Relaxed structures from a DFT study of interstitial H near the interface of monoclinic HfO2(001) on amorphous SiO2

They can include metastable forms and reference structures, such as a clean host or a free molecule. Learned potentials proposed many of the starting structures, and made any amorphous part.

A periodic cell (HHf100O356Si78, net moment 1 μB), relaxed in HSE06:
535
Lattice="11.5873 11.5557 0 -11.3424 11.5557 0 0 0 26.6217" pbc="T T T"
O -0.974 1.833 0.118
O 0.523 4.083 0.058
O 2.871 8.643 0.09
O -3.53 8.839 0.106
O 7.938 8.835 0.109
O -8.017 11.328 0.096
O 3.444 11.325 0.083
O -0.85 13.392 0.104
O 0.647 15.64 0.051
O 2.996 20.204 0.092
O 1.173 6.736 0.214
O 1.3 18.296 0.212
O -5.191 15.711 0.314
O 6.28 15.706 0.301
O -1.834 5.299 0.526
O 0.582 9.308 0.509
O -8.566 13.858 0.519
O 2.899 13.854 0.51
O -1.711 16.857 0.524
O 0.708 20.867 0.516
O -3.892 11.818 0.621
O 7.571 11.812 0.644
Hf -5.78 11.409 0.676
Hf 5.678 11.408 0.686
O -6.014 7.017 0.761
O 5.451 7.018 0.76
Hf 3.542 6.784 0.948
Hf 3.664 18.342 0.945
Hf -1.474 9.017 0.974
Hf -1.348 20.575 0.978
Hf 0.779 2.239 1.229
Hf -3.714 4.492 1.249
Hf 0.902 13.791 1.219
Hf -3.589 16.046 1.252
Hf -2.223 12.349 1.406
Hf 9.239 12.35 1.423
Hf -6.622 14.753 1.396
Hf 4.845 14.754 1.385
Hf 2.396 10.102 1.545
Hf 0.122 5.591 1.589
Hf -9.061 10.102 1.555
Hf 0.246 17.146 1.584
Hf -4.651 7.997 1.68
Hf 6.819 7.991 1.678
O 3.727 16.462 1.75
O 3.611 4.907 1.764
O -10.152 11.875 1.783
O 1.306 11.87 1.77
O -3.036 14.244 1.815
O 8.43 14.248 1.828
O -5.623 9.735 1.885
O 5.846 9.726 1.883
O -0.843 7.357 2.009
O -0.719 18.913 2.009
O -1.344 10.693 2.398
O 10.122 10.693 2.411
O -5.878 13.008 2.366
O 5.586 13.011 2.36
O 0.902 3.783 2.548
O -3.727 6.17 2.465
O 1.023 15.336 2.539
O -3.601 17.725 2.467
O -8.187 8.36 2.569
O 3.277 8.357 2.564
O -0.644 1.751 2.748
O -2.856 8.672 2.718
O 8.611 8.673 2.729
O -0.527 13.304 2.734
O 1.669 6.272 2.826
O -7.618 10.966 2.79
O 3.854 10.965 2.763
O -5.043 15.577 2.83
O 6.415 15.582 2.815
O 1.788 17.832 2.823
O -1.147 5.12 3.233
O -7.804 14.413 3.233
O 3.659 14.416 3.218
O -1.02 16.678 3.23
O 1.244 9.738 3.267
O -3.201 12.117 3.284
O 8.27 12.121 3.31
O 1.364 21.297 3.272
O -5.578 7.59 3.495
O 5.883 7.581 3.493
Hf 0.327 11.556 3.648
Hf 2.613 4.621 3.701
Hf -1.982 6.974 3.715
Hf 4.822 9.344 3.732
Hf -6.635 9.353 3.749
Hf -11.126 11.56 3.652
Hf -4.2 13.848 3.689
Hf 7.265 13.863 3.695
Hf 2.739 16.181 3.689
Hf -1.851 18.528 3.714
Hf -7.375 12.612 4.033
Hf 4.078 12.614 4.015
Hf 1.758 7.932 4.132
Hf -2.804 10.303 4.101
Hf 8.657 10.301 4.112
Hf 1.885 19.492 4.134
Hf -0.619 3.365 4.164
Hf -5.153 5.689 4.177
Hf -0.487 14.91 4.154
Hf -5.031 17.245 4.18
O 6.645 10.037 4.446
O 2.047 12.347 4.393
O -9.411 12.353 4.415
O -2.609 3.037 4.525
O 4.318 5.39 4.483
O -4.817 10.041 4.455
O -2.491 14.6 4.505
O 4.435 16.963 4.463
O -0.246 7.554 4.57
O -0.124 19.128 4.574
O -0.923 10.556 5.046
O -5.485 12.879 5.037
O 5.976 12.863 5.029
O 1.299 3.636 5.108
O -3.253 5.933 5.123
O 10.544 10.569 5.061
O 1.426 15.198 5.095
O -3.129 17.496 5.121
O 3.637 8.245 5.157
O -7.833 8.261 5.162
O -0.315 1.469 5.343
O 4.353 10.716 5.326
O -0.194 13.026 5.331
O 2.062 6.07 5.418
O -2.515 8.39 5.368
O -7.092 10.727 5.352
O -4.738 15.339 5.389
O 6.723 15.329 5.355
O 2.182 17.64 5.409
O -2.389 19.949 5.384
O 1.357 8.967 5.918
O -3.187 11.302 5.924
O -7.749 13.602 5.907
O 3.7 13.586 5.881
O 1.475 20.541 5.925
O -0.971 4.381 5.973
O 8.274 11.278 5.965
O -0.845 15.943 5.953
O -5.519 6.586 6.05
O 5.954 6.591 6.057
Hf 1.598 1.748 6.288
Hf -0.619 8.618 6.345
Hf -5.185 10.964 6.295
Hf 6.238 10.97 6.262
Hf 1.714 13.291 6.276
Hf -2.86 15.611 6.345
Hf -2.99 4.065 6.377
Hf 3.923 6.355 6.377
Hf 4.045 17.912 6.372
Hf -0.49 20.18 6.354
Hf 3.097 9.65 6.741
Hf -1.437 11.974 6.711
Hf 10.043 11.991 6.681
Hf -6.022 14.309 6.722
Hf 5.435 14.301 6.702
Hf 0.768 5.062 6.802
Hf -3.774 7.348 6.794
Hf -8.359 9.658 6.752
Hf 0.906 16.612 6.777
Hf -3.647 18.906 6.792
O 2.13 11.44 7.029
O -9.344 11.451 7.046
O 4.362 4.53 7.141
O -4.754 9.129 7.095
O 6.709 9.133 7.09
O -2.371 13.794 7.129
O 9.064 13.774 7.132
O 4.424 16.068 7.096
O -0.141 6.856 7.243
O -0.022 18.407 7.23
O -0.582 10.279 7.643
O 1.645 3.344 7.722
O -5.132 12.605 7.659
O 6.346 12.581 7.664
O 1.764 14.901 7.706
O -0.525 21.849 7.689
O -2.873 5.687 7.771
O -7.469 7.96 7.768
O 4.007 7.957 7.767
O -2.774 17.204 7.77
O -6.683 10.52 7.931
O 4.777 10.521 7.916
O 0.226 12.839 7.946
O 6.966 15.224 7.917
O 0.062 1.281 7.965
O 2.452 5.912 8.043
O -2.101 8.202 8.025
O -4.321 15.179 7.995
O 2.564 17.474 8.04
O -1.979 19.72 8.04
H 7.951 11.292 8.328
O 2.01 9.297 8.504
O -2.508 11.642 8.516
O 8.834 11.611 8.548
O -7.057 13.986 8.541
O 4.394 13.976 8.52
O 2.121 20.857 8.509
O -0.313 4.702 8.636
O -0.185 16.252 8.606
O -4.779 7.046 8.673
O 6.682 7.049 8.689
Hf -5.782 8.799 8.938
Hf 5.67 8.814 8.929
Hf -10.364 11.12 8.884
Hf 1.098 11.114 8.87
Hf -3.422 13.428 8.9
Hf 8.013 13.652 8.918
Hf 3.324 4.203 8.977
Hf 3.459 15.762 8.964
Hf -1.229 6.521 9.074
Hf -1.089 18.032 9.054
Hf -6.627 12.149 9.286
Hf 4.842 12.162 9.283
Hf 0.146 2.891 9.405
Hf -4.319 5.18 9.421
Hf -2.074 9.831 9.358
Hf 0.294 14.439 9.37
Hf -4.237 16.763 9.438
Hf 2.497 7.554 9.456
Hf 9.449 9.692 9.458
Hf 2.623 19.103 9.454
O -4.063 9.548 9.721
O 7.412 9.595 9.676
O -8.624 11.816 9.662
O 2.839 11.81 9.658
O 5.216 16.451 9.846
O 0.54 7.101 9.926
O -1.698 13.999 9.866
O -6.241 16.453 9.857
O 0.647 18.662 9.933
O -1.801 2.352 9.971
O -0.193 10.143 10.201
O -0.038 21.683 10.228
O 2.021 3.18 10.311
O -4.743 12.406 10.253
O 6.731 12.437 10.256
O 2.151 14.739 10.299
O -7.031 7.74 10.386
O 4.438 7.744 10.387
O -2.37 16.951 10.403
O -2.47 5.421 10.458
O -6.31 10.23 10.513
O 5.161 10.235 10.502
O 0.598 12.554 10.543
O -3.992 14.855 10.532
O 0.492 0.983 10.561
O 2.845 5.6 10.638
O 7.424 14.914 10.578
O 2.951 17.166 10.633
O -1.754 7.942 10.717
O -1.64 19.509 10.715
O 2.126 8.834 11.105
O 9.004 10.915 11.149
O -2.482 10.959 11.134
O -7.011 13.177 11.067
O 4.444 13.187 11.057
O 2.253 20.376 11.115
O -0.083 15.432 11.244
O -0.203 3.878 11.272
O -4.745 6.13 11.531
Hf -9.001 12.76 11.534
Hf 2.457 12.764 11.517
O -4.62 17.664 11.519
Hf -2.243 3.644 11.603
Hf 4.716 5.923 11.626
Hf -4.386 10.457 11.6
Hf 7.076 10.481 11.589
Hf -2.113 15.179 11.586
Hf 4.855 17.465 11.611
Hf 0.129 8.251 11.709
Hf 0.279 19.813 11.731
Hf -0.697 11.533 11.828
Hf 6.258 13.742 11.809
Hf -5.2 13.756 11.793
Hf -7.586 9.453 11.9
Hf 3.872 9.465 11.891
Hf 10.771 11.554 11.852
Hf 1.566 4.593 12.039
Hf 1.689 16.146 12.024
O 7.511 8.75 12.32
O -8.427 11.126 12.336
O 3.036 11.137 12.335
Hf -3.041 7.024 12.372
O -3.92 8.759 12.364
Hf -2.939 18.58 12.393
O -6.323 15.412 12.488
O 5.142 15.411 12.495
O 1.478 6.874 12.573
O 1.597 18.434 12.599
O -0.44 9.836 12.707
O -0.308 21.397 12.717
O 2.555 2.89 12.849
O -1.697 13.212 12.793
O 9.784 13.184 12.845
O 2.67 14.443 12.838
O -4.126 12.228 12.877
O 7.349 12.212 12.891
O -7.439 7.697 13.001
O 4.019 7.709 12.995
O -3.72 14.626 13.041
O 7.757 14.608 13.045
O -2.098 4.919 13.129
O -5.993 10.504 13.088
O 5.469 10.511 13.079
O 0.824 12.205 13.148
O -1.996 16.498 13.088
O -0.967 7.054 13.156
O -10.624 12.202 13.165
O -0.86 18.619 13.157
O 3.302 5.392 13.272
O 3.416 16.932 13.269
Si -7.332 14.661 13.543
Si 4.122 14.666 13.54
Si 2.73 6.884 13.589
O -6.551 13.154 13.597
O 4.91 13.155 13.594
Si -3.084 13.261 13.644
O 0.596 16.328 13.64
Si 2.864 18.428 13.598
O 0.497 4.782 13.666
Si 8.386 13.247 13.664
Si -0.858 5.579 13.947
Si -0.75 17.132 13.926
Si -6.295 11.607 14.233
Si 5.161 11.608 14.231
O 1.609 9.821 14.265
O 1.744 21.366 14.275
O -3.376 6.928 14.357
O -3.281 18.492 14.36
Si -10.622 11.269 14.475
Si 0.83 11.278 14.461
O 2.317 7.407 15.064
O -0.674 11.015 15.055
O 10.804 11.007 15.07
O -7.529 11.058 15.076
O 3.925 11.052 15.067
O -7.431 15.071 15.056
O 4.006 15.054 15.059
O 2.456 18.953 15.076
O -3.133 13.237 15.267
O 8.317 13.234 15.287
O -5.193 11.808 15.383
O 6.256 11.807 15.388
O -1.02 5.399 15.55
Si 1.622 8.798 15.534
O -0.927 16.936 15.527
Si 1.762 20.344 15.545
O -2.492 9.101 15.565
O 8.989 9.087 15.556
O -9.818 11.949 15.728
O 1.637 11.959 15.712
Si -3.232 7.654 15.768
Si -3.11 19.21 15.776
O 0.077 8.642 15.952
Si -1.103 9.768 16.008
O 0.216 20.192 15.968
Si -0.97 21.312 16.017
Si -4.44 12.942 16.233
Si 7.005 12.943 16.242
Si -8.548 11.12 16.308
Si 2.903 11.125 16.297
O -4.692 7.857 16.41
O 6.779 7.863 16.423
O -5.33 14.295 16.439
O 6.113 14.295 16.441
Si -6.724 15.136 16.491
Si 4.718 15.135 16.491
O -8.984 9.59 16.684
O 2.461 9.598 16.677
O 4.781 5.156 16.784
O 4.883 16.712 16.771
O -2.441 6.877 16.981
O -2.314 18.422 16.976
Si -1.202 5.852 17.085
Si -1.083 17.385 17.068
O -1.216 10.323 17.504
O 10.236 10.3 17.513
O -7.8 14.519 17.512
O 3.647 14.525 17.522
O 0.143 6.585 17.602
O -7.919 11.875 17.574
O 3.535 11.88 17.561
O 0.277 18.102 17.569
O -6.884 7.705 17.654
O 4.579 7.706 17.653
O -4.126 12.328 17.693
O 7.315 12.335 17.705
Si -5.375 8.312 17.782
Si 6.086 8.315 17.791
Si 4.198 6.15 17.927
O -5.142 9.898 17.876
O 6.321 9.899 17.885
Si 4.323 17.704 17.927
O 2.618 5.997 18.112
O 2.746 17.554 18.134
O -1.435 4.677 18.22
O -1.32 16.217 18.209
Si -8.256 13.246 18.375
Si 3.198 13.243 18.375
O 1.513 1.711 18.697
Si -4.423 11.079 18.712
Si 7.032 11.084 18.723
O 1.626 13.256 18.704
Si 1.208 6.37 18.786
Si 1.321 17.917 18.777
Si -1.391 10.579 19.072
Si 10.067 10.587 19.077
O -4.804 7.687 19.178
O 6.653 7.687 19.188
O 5.106 17.211 19.249
O 4.961 5.665 19.264
O -2.988 10.682 19.368
O 8.472 10.701 19.376
O 10.873 11.933 19.434
O -0.598 11.924 19.457
O 1.438 19.268 19.633
Si -0.744 4.377 19.688
O 0.664 5.177 19.729
O 1.356 7.712 19.652
O -7.358 13.287 19.698
O 4.1 13.277 19.695
Si -0.633 15.926 19.682
O 0.774 16.728 19.723
Si 0.394 1.467 19.846
O -0.703 9.376 19.914
O -5.501 11.394 19.87
O 5.953 11.384 19.883
Si 0.51 13.018 19.857
O -0.595 20.949 19.938
O -0.435 2.832 19.993
Si -5.32 6.429 20.048
O -0.323 14.383 19.995
Si 6.133 6.43 20.057
O -4.082 5.449 20.32
O -3.975 16.999 20.32
Si 0.738 8.917 20.502
O -9.64 10.115 20.458
O 1.826 10.127 20.463
Si 0.849 20.471 20.503
Si -6.515 12.341 20.687
Si 4.945 12.342 20.693
O -1.668 4.858 20.929
O -1.559 16.414 20.918
O -10.151 12.549 21.196
O 1.31 12.556 21.21
O -6.002 6.825 21.473
O 5.46 6.825 21.486
O -7.656 11.539 21.549
O -5.506 13.27 21.523
O 5.96 13.276 21.516
Si -3.022 16.566 21.55
Si -3.135 5.012 21.552
Si -9.261 11.231 21.583
Si 2.202 11.238 21.594
O 3.805 11.549 21.565
O -6.118 15.753 21.993
O 5.35 15.755 21.986
O 0.55 8.482 22.054
O 7.873 15.151 22.15
O 0.674 20.033 22.056
O -3.596 15.149 22.152
Si -5.096 14.557 22.38
Si 6.372 14.561 22.375
Si 5.03 5.702 22.568
Si 5.155 17.26 22.559
O -3.17 6.193 22.684
O -3.055 17.748 22.681
O -9.744 10.605 23.02
O 1.719 10.606 23.028
O 3.537 5.825 23.107
O 3.663 17.382 23.101
Si 0.747 9.333 23.412
Si 0.872 20.889 23.411
O -5.465 5.845 23.846
O -5.287 14.032 23.909
O 6.179 14.035 23.903
O -5.344 17.398 23.855
Si -4.07 6.61 23.982
O -0.687 9.815 23.954
Si -3.95 18.167 23.982
O -0.561 21.373 23.954
O -4.347 8.172 24.248
O 7.115 8.173 24.251
O -1.214 12.255 24.333
O 10.251 12.254 24.343
O -0.237 2.981 24.427
O 1.703 4.668 24.365
O -0.112 14.541 24.417
O 1.828 16.23 24.36
O -3.184 10.41 24.494
O 8.283 10.408 24.498
Si 3.211 5.171 24.561
O 1.331 8.403 24.596
O -7.817 12.99 24.595
O 3.649 12.992 24.586
Si 3.337 16.731 24.556
O 1.457 19.966 24.599
O -0.756 5.497 24.762
Si -1.659 10.765 24.802
Si 9.808 10.763 24.807
O -0.632 17.057 24.76
Si -6.54 13.988 24.905
Si 4.926 13.989 24.9
O -7.206 15.446 24.932
O 4.26 15.447 24.931
Si 0.327 4.353 25.071
Si 0.452 15.913 25.064
Si -0.377 1.61 25.22
Si -0.253 13.169 25.207
O -3.319 6.029 25.298
Si -4.191 9.414 25.292
Si 7.274 9.414 25.296
O -3.194 17.588 25.296
O 3.438 6.215 25.711
O -5.52 10.2 25.713
O 5.949 10.203 25.719
O -10.217 12.634 25.684
O 1.248 12.636 25.672
O 3.565 17.778 25.705
Si -1.783 6.211 25.776
Si -1.659 17.769 25.776
O -1.326 7.715 26.012
Si -8.581 12.655 25.987
Si 2.884 12.653 25.976
O -1.199 19.274 26.015
Si 1.374 8.214 26.194
Si 1.498 19.775 26.196
O -1.497 10.762 26.419
O 9.969 10.76 26.425
O -6.139 13.387 26.375
O 5.327 13.384 26.369
